Relaxed structures from a DFT study of an adlayer of atomic Ni on Ni(111)

They can include metastable forms and reference structures, such as a clean host or a free molecule. Learned potentials proposed many of the starting structures, and made any amorphous part.

A slab (Ni78, net moment 49.4 μB), relaxed in rev-vdW-DF2 with the first 32 atoms held:
78
Lattice="9.8909 0 0 -4.9455 8.5658 0 0 0 20" pbc="T T F"
Ni 0 0 6
Ni 2.473 0 6
Ni 4.946 0 6
Ni 7.418 0 6
Ni -1.236 2.141 6
Ni 1.236 2.141 6
Ni 3.709 2.141 6
Ni 6.182 2.141 6
Ni -2.473 4.283 6
Ni 0 4.283 6
Ni 2.473 4.283 6
Ni 4.946 4.283 6
Ni -3.709 6.424 6
Ni -1.236 6.424 6
Ni 1.236 6.424 6
Ni 3.709 6.424 6
Ni 0 1.428 8.019
Ni 2.473 1.428 8.019
Ni 4.946 1.428 8.019
Ni 7.418 1.428 8.019
Ni -1.236 3.569 8.019
Ni 1.236 3.569 8.019
Ni 3.709 3.569 8.019
Ni 6.182 3.569 8.019
Ni -2.473 5.71 8.019
Ni 0 5.71 8.019
Ni 2.473 5.71 8.019
Ni 4.946 5.71 8.019
Ni -3.709 7.852 8.019
Ni -1.236 7.852 8.019
Ni 1.236 7.852 8.019
Ni 3.709 7.852 8.019
Ni 1.246 0.704 10.037
Ni 3.719 0.703 10.044
Ni 6.191 0.704 10.037
Ni 8.664 0.703 10.044
Ni 0.01 2.849 10.033
Ni 2.482 2.849 10.034
Ni 4.955 2.849 10.033
Ni 7.427 2.849 10.034
Ni -1.227 4.995 10.033
Ni 1.246 4.993 10.03
Ni 3.718 4.995 10.033
Ni 6.191 4.993 10.03
Ni -2.46 7.135 10.039
Ni 0.009 7.134 10.04
Ni 2.485 7.135 10.039
Ni 4.954 7.134 10.039
Ni -1.221 2.124 12.046
Ni 1.252 2.122 12.04
Ni 3.725 2.124 12.046
Ni 6.198 2.122 12.04
Ni -2.453 4.276 12.04
Ni 0.014 4.275 12.039
Ni 2.492 4.276 12.04
Ni 4.96 4.276 12.039
Ni -3.691 6.426 12.048
Ni 1.254 6.425 12.048
Ni -1.218 6.437 12.078
Ni 3.727 6.436 12.078
Ni -2.437 8.545 12.086
Ni 0 8.545 12.083
Ni 2.509 8.544 12.085
Ni 4.945 8.545 12.083
Ni 0.019 1.436 14.023
Ni 2.479 1.44 14.022
Ni 4.964 1.437 14.023
Ni 7.424 1.438 14.022
Ni -1.22 3.567 14.039
Ni 1.252 3.564 14.048
Ni 3.725 3.568 14.039
Ni 6.198 3.564 14.047
Ni -2.461 5.694 14.019
Ni 0.025 5.692 14.018
Ni 2.485 5.695 14.018
Ni 4.971 5.693 14.017
Ni -3.695 7.852 13.998
Ni 1.251 7.851 13.998

A slab (Ni78, net moment 48.8 μB), relaxed in rev-vdW-DF2 with the first 32 atoms held:
78
Lattice="9.8909 0 0 -4.9455 8.5658 0 0 0 20" pbc="T T F"
Ni 0 0 6
Ni 2.473 0 6
Ni 4.946 0 6
Ni 7.418 0 6
Ni -1.236 2.141 6
Ni 1.236 2.141 6
Ni 3.709 2.141 6
Ni 6.182 2.141 6
Ni -2.473 4.283 6
Ni 0 4.283 6
Ni 2.473 4.283 6
Ni 4.946 4.283 6
Ni -3.709 6.424 6
Ni -1.236 6.424 6
Ni 1.236 6.424 6
Ni 3.709 6.424 6
Ni 0 1.428 8.019
Ni 2.473 1.428 8.019
Ni 4.946 1.428 8.019
Ni 7.418 1.428 8.019
Ni -1.236 3.569 8.019
Ni 1.236 3.569 8.019
Ni 3.709 3.569 8.019
Ni 6.182 3.569 8.019
Ni -2.473 5.71 8.019
Ni 0 5.71 8.019
Ni 2.473 5.71 8.019
Ni 4.946 5.71 8.019
Ni -3.709 7.852 8.019
Ni -1.236 7.852 8.019
Ni 1.236 7.852 8.019
Ni 3.709 7.852 8.019
Ni 1.24 0.705 10.038
Ni 3.719 0.709 10.031
Ni 6.196 0.708 10.034
Ni 0.006 2.845 10.033
Ni 7.431 2.846 10.035
Ni 2.482 2.851 10.032
Ni 4.956 2.851 10.034
Ni -1.228 4.991 10.025
Ni 1.244 4.991 10.029
Ni 3.719 4.997 10.034
Ni 6.19 4.997 10.035
Ni -2.469 7.132 10.033
Ni 0.009 7.133 10.027
Ni 2.487 7.136 10.038
Ni 8.668 0.704 10.056
Ni 4.954 7.137 10.057
Ni 1.242 2.128 12.045
Ni 3.725 2.133 12.048
Ni -2.455 4.275 12.038
Ni 0.007 4.268 12.039
Ni 2.487 4.282 12.041
Ni -1.229 6.41 12.039
Ni 1.255 6.418 12.036
Ni -2.465 8.549 12.045
Ni 0.022 8.551 12.041
Ni 6.206 2.128 12.051
Ni 8.673 2.102 12.092
Ni 4.962 4.285 12.051
Ni 3.742 6.436 12.087
Ni 6.172 6.434 12.095
Ni 2.514 8.563 12.088
Ni 4.951 8.551 12.12
Ni 1.329 0.744 14.018
Ni 6.187 0.708 14.026
Ni 0.029 2.855 14.03
Ni 7.428 2.856 14.03
Ni -1.224 4.981 14.049
Ni 3.723 4.977 14.027
Ni 6.209 4.975 14.03
Ni -2.437 7.13 14.029
Ni 2.427 7.093 14.011
Ni 3.745 0.708 14.053
Ni 2.502 2.859 14.055
Ni 4.968 2.85 14.055
Ni 1.243 4.977 14.051
Ni 0.004 7.124 14.05

A slab (Ni78, net moment 49.4 μB), relaxed in rev-vdW-DF2 with the first 32 atoms held:
78
Lattice="9.8909 0 0 -4.9455 8.5658 0 0 0 20" pbc="T T F"
Ni 0 0 6
Ni 2.473 0 6
Ni 4.946 0 6
Ni 7.418 0 6
Ni -1.236 2.141 6
Ni 1.236 2.141 6
Ni 3.709 2.141 6
Ni 6.182 2.141 6
Ni -2.473 4.283 6
Ni 0 4.283 6
Ni 2.473 4.283 6
Ni 4.946 4.283 6
Ni -3.709 6.424 6
Ni -1.236 6.424 6
Ni 1.236 6.424 6
Ni 3.709 6.424 6
Ni 0 1.428 8.019
Ni 2.473 1.428 8.019
Ni 4.946 1.428 8.019
Ni 7.418 1.428 8.019
Ni -1.236 3.569 8.019
Ni 1.236 3.569 8.019
Ni 3.709 3.569 8.019
Ni 6.182 3.569 8.019
Ni -2.473 5.71 8.019
Ni 0 5.71 8.019
Ni 2.473 5.71 8.019
Ni 4.946 5.71 8.019
Ni -3.709 7.852 8.019
Ni -1.236 7.852 8.019
Ni 1.236 7.852 8.019
Ni 3.709 7.852 8.019
Ni 1.251 0.707 10.038
Ni 3.718 0.704 10.041
Ni 6.186 0.706 10.031
Ni 8.663 0.709 10.038
Ni 4.953 2.849 10.031
Ni 0.01 2.856 10.037
Ni 2.482 2.85 10.03
Ni 7.426 2.851 10.033
Ni -1.224 4.997 10.045
Ni 1.242 4.994 10.041
Ni 3.717 4.992 10.031
Ni 6.191 4.992 10.031
Ni -2.457 7.134 10.045
Ni 2.476 7.131 10.031
Ni 4.955 7.133 10.032
Ni 0.006 7.131 10.052
Ni -1.216 2.139 12.042
Ni 1.25 2.132 12.04
Ni 3.721 2.119 12.046
Ni 6.194 2.124 12.039
Ni -2.45 4.278 12.043
Ni 2.476 4.278 12.046
Ni 4.956 4.272 12.043
Ni -3.687 6.421 12.043
Ni 3.717 6.419 12.039
Ni -4.923 8.56 12.042
Ni 2.483 8.554 12.037
Ni 0.012 4.306 12.091
Ni -1.212 6.42 12.118
Ni 1.222 6.408 12.083
Ni -2.431 8.536 12.095
Ni -0.005 8.534 12.082
Ni 0.014 1.422 14.043
Ni 2.473 1.43 14.024
Ni 4.956 1.428 14.018
Ni 7.435 1.426 14.043
Ni -1.239 3.549 14.022
Ni 1.254 3.548 14.024
Ni 6.179 3.546 14.044
Ni 3.713 3.554 14.043
Ni -2.538 5.66 14.011
Ni 2.494 5.695 14.017
Ni 4.937 5.696 14.044
Ni -3.72 7.84 14.022
Ni 3.728 7.845 14.043
Ni 1.303 7.874 14.002

A slab (Ni80, net moment 50.4 μB), relaxed in rev-vdW-DF2 with the first 32 atoms held:
80
Lattice="9.8909 0 0 -4.9455 8.5658 0 0 0 20" pbc="T T F"
Ni 0 0 6
Ni 2.473 0 6
Ni 4.946 0 6
Ni 7.418 0 6
Ni -1.236 2.141 6
Ni 1.236 2.141 6
Ni 3.709 2.141 6
Ni 6.182 2.141 6
Ni -2.473 4.283 6
Ni 0 4.283 6
Ni 2.473 4.283 6
Ni 4.946 4.283 6
Ni -3.709 6.424 6
Ni -1.236 6.424 6
Ni 1.236 6.424 6
Ni 3.709 6.424 6
Ni 0 1.428 8.019
Ni 2.473 1.428 8.019
Ni 4.946 1.428 8.019
Ni 7.418 1.428 8.019
Ni -1.236 3.569 8.019
Ni 1.236 3.569 8.019
Ni 3.709 3.569 8.019
Ni 6.182 3.569 8.019
Ni -2.473 5.71 8.019
Ni 0 5.71 8.019
Ni 2.473 5.71 8.019
Ni 4.946 5.71 8.019
Ni -3.709 7.852 8.019
Ni -1.236 7.852 8.019
Ni 1.236 7.852 8.019
Ni 3.709 7.852 8.019
Ni 1.244 0.707 10.038
Ni 3.717 0.707 10.038
Ni 6.19 0.707 10.038
Ni 8.663 0.707 10.038
Ni 0.008 2.849 10.038
Ni 2.481 2.849 10.038
Ni 4.954 2.849 10.038
Ni 7.427 2.849 10.038
Ni -1.228 4.99 10.038
Ni 1.245 4.99 10.038
Ni 3.717 4.99 10.038
Ni 6.19 4.99 10.038
Ni -2.465 7.132 10.038
Ni 0.008 7.132 10.038
Ni 2.481 7.132 10.038
Ni 4.954 7.132 10.038
Ni -1.22 2.129 12.058
Ni 1.253 2.129 12.057
Ni 3.726 2.129 12.057
Ni 6.198 2.129 12.057
Ni -2.456 4.271 12.058
Ni 0.017 4.271 12.058
Ni 2.489 4.271 12.057
Ni 4.962 4.271 12.058
Ni -3.693 6.412 12.058
Ni -1.22 6.412 12.058
Ni 1.253 6.412 12.057
Ni 3.725 6.412 12.057
Ni -4.929 8.553 12.058
Ni -2.456 8.554 12.057
Ni 0.016 8.554 12.057
Ni 2.489 8.554 12.057
Ni 0.017 1.418 14.056
Ni 2.49 1.417 14.056
Ni 4.962 1.417 14.056
Ni 7.435 1.418 14.056
Ni -1.22 3.559 14.056
Ni 1.253 3.558 14.056
Ni 3.726 3.558 14.056
Ni 6.199 3.559 14.056
Ni -2.455 5.7 14.056
Ni 0.017 5.7 14.056
Ni 2.489 5.7 14.056
Ni 4.962 5.7 14.056
Ni -3.691 7.842 14.056
Ni -1.219 7.842 14.056
Ni 1.252 7.842 14.056
Ni 3.726 7.842 14.056

A slab (Ni80, net moment 49.5 μB), relaxed in rev-vdW-DF2 with the first 32 atoms held:
80
Lattice="9.8909 0 0 -4.9455 8.5658 0 0 0 20" pbc="T T F"
Ni 0 0 6
Ni 2.473 0 6
Ni 4.946 0 6
Ni 7.418 0 6
Ni -1.236 2.141 6
Ni 1.236 2.141 6
Ni 3.709 2.141 6
Ni 6.182 2.141 6
Ni -2.473 4.283 6
Ni 0 4.283 6
Ni 2.473 4.283 6
Ni 4.946 4.283 6
Ni -3.709 6.424 6
Ni -1.236 6.424 6
Ni 1.236 6.424 6
Ni 3.709 6.424 6
Ni 0 1.428 8.019
Ni 2.473 1.428 8.019
Ni 4.946 1.428 8.019
Ni 7.418 1.428 8.019
Ni -1.236 3.569 8.019
Ni 1.236 3.569 8.019
Ni 3.709 3.569 8.019
Ni 6.182 3.569 8.019
Ni -2.473 5.71 8.019
Ni 0 5.71 8.019
Ni 2.473 5.71 8.019
Ni 4.946 5.71 8.019
Ni -3.709 7.852 8.019
Ni -1.236 7.852 8.019
Ni 1.236 7.852 8.019
Ni 3.709 7.852 8.019
Ni 1.243 0.709 10.031
Ni 3.716 0.71 10.031
Ni 6.189 0.71 10.031
Ni 8.662 0.709 10.031
Ni 0.007 2.851 10.031
Ni 2.48 2.851 10.031
Ni 4.953 2.851 10.031
Ni 7.426 2.851 10.031
Ni -1.229 4.993 10.031
Ni 1.244 4.993 10.031
Ni 3.716 4.992 10.031
Ni 6.189 4.992 10.031
Ni -2.466 7.134 10.031
Ni 0.007 7.134 10.031
Ni 2.48 7.134 10.031
Ni 4.953 7.134 10.031
Ni -1.221 2.132 12.052
Ni 1.251 2.133 12.052
Ni 3.724 2.133 12.052
Ni 6.197 2.133 12.052
Ni -2.458 4.274 12.052
Ni 0.015 4.274 12.052
Ni 2.487 4.274 12.052
Ni 4.96 4.274 12.052
Ni -3.694 6.415 12.052
Ni -1.221 6.416 12.052
Ni 1.251 6.416 12.052
Ni 3.724 6.415 12.051
Ni -4.93 8.556 12.052
Ni -2.458 8.557 12.052
Ni 0.015 8.558 12.051
Ni 2.488 8.557 12.052
Ni 1.253 0.705 14.056
Ni 3.726 0.704 14.055
Ni 6.199 0.703 14.055
Ni 8.671 0.705 14.055
Ni 0.016 2.847 14.056
Ni 2.489 2.845 14.056
Ni 4.962 2.845 14.056
Ni 7.434 2.845 14.055
Ni -1.22 4.988 14.056
Ni 1.252 4.987 14.056
Ni 3.726 4.987 14.056
Ni 6.199 4.987 14.056
Ni -2.457 7.129 14.055
Ni 0.016 7.129 14.056
Ni 2.49 7.128 14.056
Ni 4.962 7.128 14.055
